Relaxed structures from a DFT study of Ni at the Σ11 (113)[1-10] symmetric tilt grain boundary in fcc Cu

They can include metastable forms and reference structures, such as a clean host or a free molecule. Learned potentials proposed many of the starting structures, and made any amorphous part.

A bicrystal and its third vector (Cu175Ni), relaxed in r2SCAN:
176
Lattice="5.0567 -8.3857 -0.0006 5.0567 8.3857 0.0009 0.0007 0.0022 23.9878" pbc="T T T"
Cu 5.703 -6.273 0
Cu 1.909 -2.08 -0.001
Cu 4.438 -2.08 -0.001
Cu 6.966 -2.08 0
Cu 3.174 2.113 0
Cu 5.701 2.113 0.001
Cu 8.23 2.112 0
Cu 4.438 6.306 0
Cu 3.174 -3.997 1.195
Cu 5.703 -3.997 1.195
Cu 1.91 0.195 1.195
Cu 4.438 0.195 1.195
Cu 6.966 0.196 1.196
Cu 9.495 0.196 1.196
Cu 3.174 4.388 1.196
Cu 5.702 4.389 1.195
Cu 4.438 -5.913 2.202
Cu 3.174 -1.721 2.202
Cu 5.702 -1.721 2.203
Cu 8.231 -1.722 2.201
Cu 1.91 2.471 2.203
Cu 4.438 2.471 2.203
Cu 6.966 2.472 2.203
Cu 5.702 6.665 2.203
Cu 4.439 -3.625 3.328
Cu 6.967 -3.626 3.326
Cu 0.646 0.568 3.327
Cu 3.174 0.568 3.328
Cu 5.702 0.568 3.327
Cu 8.231 0.568 3.326
Cu 4.439 4.76 3.326
Cu 6.967 4.761 3.328
Cu 5.704 -5.536 4.373
Cu 1.91 -1.344 4.371
Cu 4.439 -1.344 4.371
Cu 6.967 -1.345 4.37
Cu 3.175 2.849 4.373
Cu 5.702 2.849 4.374
Cu 8.231 2.848 4.372
Cu 4.439 7.041 4.37
Cu 3.175 -3.245 5.471
Cu 5.705 -3.246 5.472
Cu 1.911 0.948 5.472
Cu 4.439 0.948 5.472
Cu 6.967 0.946 5.47
Cu 9.496 0.946 5.47
Cu 3.175 5.14 5.469
Cu 5.702 5.14 5.472
Cu 4.441 -5.156 6.526
Cu 6.974 -5.153 6.535
Cu 0.645 -0.965 6.525
Cu 3.175 -0.96 6.526
Cu 5.705 -0.965 6.526
Cu 8.232 -0.966 6.525
Cu 4.433 3.233 6.535
Cu 6.966 3.23 6.527
Cu 5.703 -7.056 7.623
Cu 1.91 -2.863 7.626
Cu 4.442 -2.863 7.627
Cu 6.974 -2.873 7.629
Cu 3.176 1.341 7.629
Cu 5.705 1.33 7.624
Cu 8.232 1.329 7.624
Cu 4.434 5.513 7.629
Cu 3.176 -4.774 8.667
Cu 5.716 -4.774 8.667
Cu 1.912 -0.579 8.666
Cu 4.44 -0.579 8.666
Cu 6.968 -0.583 8.667
Cu 9.498 -0.583 8.667
Ni 3.176 3.613 8.668
Cu 5.693 3.612 8.668
Cu 4.442 -6.676 9.788
Cu 3.177 -2.482 9.791
Cu 5.705 -2.483 9.791
Cu 8.233 -2.494 9.783
Cu 1.918 1.719 9.784
Cu 4.435 1.719 9.784
Cu 6.968 1.71 9.789
Cu 5.705 5.903 9.791
Cu 4.443 -4.398 10.795
Cu 6.978 -4.402 10.787
Cu 0.65 -0.203 10.794
Cu 3.176 -0.202 10.795
Cu 5.702 -0.203 10.795
Cu 8.233 -0.211 10.794
Cu 4.432 3.983 10.787
Cu 6.967 3.987 10.796
Cu 5.707 -6.315 11.988
Cu 1.913 -2.121 11.99
Cu 4.442 -2.121 11.991
Cu 6.971 -2.124 11.988
Cu 3.178 2.069 11.993
Cu 5.705 2.071 11.988
Cu 8.235 2.07 11.989
Cu 4.442 6.262 11.988
Cu 4.442 -4.399 13.183
Cu 6.969 -4.398 13.181
Cu 0.65 -0.205 13.184
Cu 3.179 -0.205 13.185
Cu 5.707 -0.205 13.185
Cu 8.235 -0.208 13.184
Cu 4.445 3.988 13.182
Cu 6.971 3.987 13.184
Cu 4.442 -6.676 14.19
Cu 3.178 -2.481 14.191
Cu 5.707 -2.48 14.191
Cu 8.235 -2.484 14.192
Cu 1.914 1.712 14.191
Cu 4.443 1.712 14.191
Cu 6.972 1.71 14.191
Cu 5.706 5.905 14.191
Cu 3.178 -4.771 15.314
Cu 5.706 -4.771 15.316
Cu 1.914 -0.577 15.316
Cu 4.443 -0.577 15.316
Cu 6.971 -0.578 15.317
Cu 9.499 -0.578 15.317
Cu 3.178 3.615 15.314
Cu 5.707 3.615 15.316
Cu 5.706 -7.051 16.36
Cu 1.913 -2.859 16.359
Cu 4.442 -2.859 16.36
Cu 6.97 -2.859 16.36
Cu 3.178 1.335 16.36
Cu 5.706 1.335 16.36
Cu 8.234 1.334 16.361
Cu 4.442 5.526 16.36
Cu 4.441 -5.15 17.461
Cu 6.97 -5.15 17.46
Cu 0.649 -0.958 17.46
Cu 3.177 -0.958 17.459
Cu 5.706 -0.958 17.461
Cu 8.234 -0.958 17.461
Cu 4.441 3.236 17.46
Cu 6.97 3.235 17.461
Cu 3.177 -3.241 18.514
Cu 5.705 -3.24 18.517
Cu 1.913 0.953 18.516
Cu 4.441 0.953 18.516
Cu 6.969 0.952 18.517
Cu 9.498 0.952 18.517
Cu 3.177 5.146 18.517
Cu 5.705 5.145 18.517
Cu 5.705 -5.532 19.615
Cu 1.912 -1.339 19.615
Cu 4.44 -1.339 19.616
Cu 6.969 -1.339 19.617
Cu 3.176 2.854 19.616
Cu 5.704 2.853 19.616
Cu 8.233 2.853 19.618
Cu 4.44 7.046 19.618
Cu 4.439 -3.62 20.661
Cu 6.968 -3.62 20.661
Cu 0.648 0.572 20.661
Cu 3.176 0.573 20.661
Cu 5.704 0.572 20.661
Cu 8.233 0.573 20.662
Cu 4.44 4.766 20.661
Cu 6.969 4.765 20.661
Cu 4.44 -5.91 21.785
Cu 3.175 -1.716 21.785
Cu 5.703 -1.717 21.785
Cu 8.232 -1.716 21.786
Cu 1.911 2.477 21.785
Cu 4.44 2.477 21.785
Cu 6.967 2.476 21.786
Cu 5.704 6.669 21.785
Cu 3.175 -3.993 22.793
Cu 5.704 -3.993 22.793
Cu 1.911 0.201 22.793
Cu 4.44 0.201 22.793
Cu 6.968 0.2 22.793
Cu 9.497 0.2 22.793
Cu 3.175 4.393 22.793
Cu 5.704 4.393 22.793

A bicrystal and its third vector (Cu65Ni), relaxed in r2SCAN:
66
Lattice="3.7926 -4.1928 -0.0014 3.7926 4.1928 0 -0.0045 0.0039 24.0457" pbc="T T T"
Cu 1.9 -2.071 0.004
Cu 4.429 -2.071 0.004
Cu 3.165 2.122 0.005
Cu 1.898 0.202 1.201
Cu 4.428 0.202 1.202
Cu 6.956 0.201 1.199
Cu 3.164 -1.718 2.214
Cu 5.692 -1.717 2.212
Cu 4.428 2.476 2.213
Cu 0.635 0.571 3.34
Cu 3.164 0.571 3.34
Cu 5.692 0.571 3.34
Cu 1.898 -1.341 4.392
Cu 4.429 -1.34 4.392
Cu 3.164 2.851 4.39
Cu 3.164 -3.244 5.489
Cu 1.899 0.949 5.493
Cu 4.429 0.949 5.493
Cu 3.164 -0.959 6.552
Cu 5.697 -0.96 6.557
Cu 4.424 3.232 6.558
Cu 4.422 -2.869 7.65
Cu 3.165 1.343 7.654
Cu 5.699 1.324 7.651
Cu 1.892 -0.575 8.691
Cu 4.438 -0.575 8.691
Ni 6.959 -0.574 8.69
Cu 3.164 -2.482 9.805
Cu 1.906 1.728 9.808
Cu 4.423 1.728 9.808
Cu 0.632 -0.196 10.812
Cu 3.165 -0.197 10.817
Cu 5.699 -0.196 10.811
Cu 4.425 -2.115 12.011
Cu 3.161 2.078 12.017
Cu 5.689 2.078 12.012
Cu 0.631 -0.195 13.209
Cu 3.157 -0.199 13.209
Cu 5.683 -0.195 13.207
Cu 3.158 -2.472 14.223
Cu 1.893 1.722 14.221
Cu 4.423 1.722 14.221
Cu 1.894 -0.567 15.35
Cu 6.95 -0.567 15.345
Cu 4.421 -0.567 15.35
Cu 4.421 -2.849 16.397
Cu 3.157 1.344 16.397
Cu 5.686 1.344 16.398
Cu 3.157 -0.946 17.504
Cu 5.686 -0.947 17.499
Cu 4.421 3.246 17.5
Cu 3.157 -3.23 18.562
Cu 1.892 0.963 18.561
Cu 4.421 0.963 18.561
Cu 1.891 -1.328 19.665
Cu 4.422 -1.328 19.665
Cu 3.157 2.865 19.665
Cu 0.629 0.583 20.715
Cu 3.157 0.583 20.714
Cu 5.684 0.583 20.715
Cu 3.156 -1.706 21.839
Cu 5.685 -1.706 21.84
Cu 4.42 2.487 21.842
Cu 1.893 0.211 22.854
Cu 4.42 0.211 22.854
Cu 6.949 0.212 22.853

A bicrystal and its third vector (Cu43Ni), relaxed in r2SCAN:
44
Lattice="5.0567 0 -0.0009 -1.2642 4.1928 0.0029 -0.0043 0.0154 23.9821" pbc="T T T"
Cu 0.641 2.111 0.007
Cu 3.17 2.11 0.005
Cu 1.902 0.194 1.202
Cu 4.43 0.195 1.202
Cu -0.627 2.47 2.212
Cu 1.903 2.47 2.21
Cu 0.638 0.569 3.335
Cu 3.165 0.569 3.336
Cu 0.637 2.852 4.385
Cu 3.165 2.852 4.382
Cu 1.9 0.951 5.481
Cu 4.428 0.953 5.478
Cu -0.632 3.239 6.543
Cu 1.905 3.238 6.545
Cu 0.632 1.331 7.631
Cu 3.169 1.344 7.636
Cu 0.637 3.629 8.667
Ni 3.163 3.632 8.666
Cu 1.905 1.743 9.779
Cu 4.424 1.733 9.773
Cu -0.634 4.013 10.775
Cu 1.906 4.012 10.779
Cu 0.633 2.098 11.975
Cu 3.161 2.096 11.981
Cu -0.631 4.017 13.17
Cu 1.892 4.017 13.173
Cu 1.895 1.742 14.182
Cu 4.425 1.743 14.18
Cu 0.631 3.645 15.312
Cu 3.16 3.646 15.304
Cu 0.632 1.363 16.353
Cu 3.161 1.363 16.352
Cu -0.633 3.262 17.455
Cu 1.898 3.263 17.454
Cu 1.897 0.977 18.51
Cu 4.425 0.977 18.51
Cu 0.633 2.876 19.611
Cu 3.162 2.876 19.612
Cu 0.633 0.594 20.657
Cu 3.163 0.594 20.657
Cu -0.63 2.497 21.784
Cu 1.897 2.497 21.782
Cu 1.898 0.223 22.792
Cu 4.427 0.222 22.793
